Relaxed crystal structures

NbB (Pnma), relaxed in r2SCAN:
{"group": "Pnma", "cell": {"a": 6.154, "b": 3.173, "c": 4.688}, "sites": [["Nb", "4c", 0.1752, 0.25, 0.1231], ["B", "4c", 0.0315, 0.25, 0.6011]]}

Nb11WB12 (Pm), relaxed in r2SCAN:
{"group": "Pm", "cell": {"a": 6.121, "b": 9.512, "c": 4.671, "beta": 89.82}, "sites": [["W", "1a", 0.1757, 0, 0.1257], ["Nb", "2c", 0.1748, 0.3322, 0.1221], ["Nb", "1a", 0.6742, 0, 0.3778], ["Nb", "2c", 0.675, 0.3327, 0.377], ["Nb", "1b", 0.8251, 0.5, 0.8772], ["Nb", "2c", 0.8268, 0.165, 0.8781], ["Nb", "1b", 0.325, 0.5, 0.6224], ["Nb", "2c", 0.3247, 0.1656, 0.6229], ["B", "1a", 0.0336, 0, 0.5992], ["B", "2c", 0.0323, 0.3331, 0.6011], ["B", "1a", 0.5291, 0, 0.9017], ["B", "2c", 0.5322, 0.3331, 0.8984], ["B", "1b", 0.968, 0.5, 0.3976], ["B", "2c", 0.9691, 0.1653, 0.3968], ["B", "1b", 0.4673, 0.5, 0.1017], ["B", "2c", 0.4655, 0.1656, 0.1026]]}

Nb11ReB12 (Pm), relaxed in r2SCAN:
{"group": "Pm", "cell": {"a": 6.108, "b": 9.494, "c": 4.668, "beta": 89.7}, "sites": [["Re", "1a", 0.1777, 0, 0.1296], ["Nb", "2c", 0.1751, 0.3309, 0.1216], ["Nb", "1a", 0.6738, 0, 0.3769], ["Nb", "2c", 0.6757, 0.332, 0.3777], ["Nb", "1b", 0.8247, 0.5, 0.877], ["Nb", "2c", 0.8266, 0.1637, 0.8776], ["Nb", "1b", 0.3244, 0.5, 0.623], ["Nb", "2c", 0.3248, 0.1651, 0.623], ["B", "1a", 0.0333, 0, 0.5946], ["B", "2c", 0.0327, 0.3332, 0.6011], ["B", "1a", 0.5276, 0, 0.9026], ["B", "2c", 0.5326, 0.333, 0.8981], ["B", "1b", 0.9685, 0.5, 0.397], ["B", "2c", 0.9694, 0.1652, 0.3965], ["B", "1b", 0.4671, 0.5, 0.1018], ["B", "2c", 0.4651, 0.1658, 0.1022]]}

Nb11WB12O (Pm), no spin, relaxed in r2SCAN:
{"group": "Pm", "cell": {"a": 6.23, "b": 9.534, "c": 4.739, "beta": 90.17}, "sites": [["W", "1a", 0.1634, 0, 0.131], ["Nb", "2c", 0.172, 0.3338, 0.1188], ["Nb", "1a", 0.7118, 0, 0.3404], ["Nb", "2c", 0.6766, 0.3348, 0.3738], ["Nb", "1b", 0.8206, 0.5, 0.8743], ["Nb", "2c", 0.8369, 0.1715, 0.8781], ["Nb", "1b", 0.3229, 0.5, 0.6231], ["Nb", "2c", 0.3143, 0.1701, 0.6207], ["B", "1a", 0.0338, 0, 0.6015], ["B", "2c", 0.0279, 0.3376, 0.5951], ["B", "1a", 0.5079, 0, 0.9603], ["B", "2c", 0.5303, 0.3316, 0.9007], ["B", "1b", 0.9681, 0.5, 0.396], ["B", "2c", 0.9741, 0.1708, 0.3998], ["B", "1b", 0.4673, 0.5, 0.0959], ["B", "2c", 0.4601, 0.1699, 0.1129], ["O", "1a", 0.5169, 0, 0.6655]]}

Nb11VB12 (Pm), relaxed in r2SCAN:
{"group": "Pm", "cell": {"a": 6.116, "b": 9.479, "c": 4.663, "beta": 89.77}, "sites": [["V", "1a", 0.1767, 0, 0.1275], ["Nb", "2c", 0.1749, 0.3317, 0.1223], ["Nb", "1a", 0.6742, 0, 0.3775], ["Nb", "2c", 0.6753, 0.3321, 0.3768], ["Nb", "1b", 0.8253, 0.5, 0.8768], ["Nb", "2c", 0.8276, 0.1642, 0.8783], ["Nb", "1b", 0.325, 0.5, 0.6228], ["Nb", "2c", 0.3235, 0.1644, 0.6239], ["B", "1a", 0.0332, 0, 0.5913], ["B", "2c", 0.0317, 0.3323, 0.6009], ["B", "1a", 0.5248, 0, 0.9052], ["B", "2c", 0.532, 0.3321, 0.8984], ["B", "1b", 0.9685, 0.5, 0.3978], ["B", "2c", 0.9713, 0.1635, 0.3937], ["B", "1b", 0.4682, 0.5, 0.1018], ["B", "2c", 0.4639, 0.1641, 0.103]]}

Nb11WB12 (Amm2), relaxed in r2SCAN:
{"group": "Amm2", "cell": {"a": 6.321, "b": 9.864, "c": 8.708}, "sites": [["W", "2a", 0, 0, 0.1435], ["Nb", "2b", 0.5, 0, 0.1459], ["Nb", "4d", 0, 0.3329, 0.1451], ["Nb", "4e", 0.5, 0.3329, 0.145], ["Nb", "4c", 0.2496, 0, 0.8548], ["Nb", "8f", 0.249, 0.3334, 0.8541], ["B", "2a", 0, 0, 0.4394], ["B", "2b", 0.5, 0, 0.4409], ["B", "4d", 0, 0.3345, 0.4425], ["B", "4e", 0.5, 0.3339, 0.4417], ["B", "4c", 0.2499, 0, 0.558], ["B", "8f", 0.2485, 0.3348, 0.5598]]}

Nb11WB12O (Amm2), no spin, relaxed in r2SCAN:
{"group": "Amm2", "cell": {"a": 6.325, "b": 9.947, "c": 8.945}, "sites": [["W", "2a", 0, 0, 0.1475], ["Nb", "2b", 0.5, 0, 0.1452], ["Nb", "4d", 0, 0.3367, 0.1435], ["Nb", "4e", 0.5, 0.3251, 0.1428], ["Nb", "4c", 0.2391, 0, 0.8641], ["Nb", "8f", 0.2488, 0.3311, 0.8543], ["B", "2a", 0, 0, 0.4302], ["B", "2b", 0.5, 0, 0.436], ["B", "4d", 0, 0.3338, 0.4498], ["B", "4e", 0.5, 0.3297, 0.4548], ["B", "4c", 0.2415, 0, 0.5372], ["B", "8f", 0.2466, 0.3345, 0.5629], ["O", "2b", 0.5, 0, 0.7454]]}

Nb11WB12 (Imm2), relaxed in r2SCAN:
{"group": "Imm2", "cell": {"a": 9.664, "b": 3.208, "c": 17.513}, "sites": [["W", "2a", 0, 0, 0.8022], ["Nb", "4c", 0.3321, 0, 0.8018], ["Nb", "2a", 0, 0, 0.198], ["Nb", "4c", 0.3346, 0, 0.1989], ["Nb", "2b", 0, 0.5, 0.448], ["Nb", "4c", 0.1659, 0, 0.9471], ["Nb", "2b", 0, 0.5, 0.0515], ["Nb", "4c", 0.1667, 0, 0.5519], ["B", "2a", 0, 0, 0.6549], ["B", "4c", 0.3332, 0, 0.6537], ["B", "2a", 0, 0, 0.3457], ["B", "4c", 0.336, 0, 0.3443], ["B", "2b", 0, 0.5, 0.5965], ["B", "4c", 0.167, 0, 0.096], ["B", "2b", 0, 0.5, 0.9022], ["B", "4c", 0.1666, 0, 0.404]]}
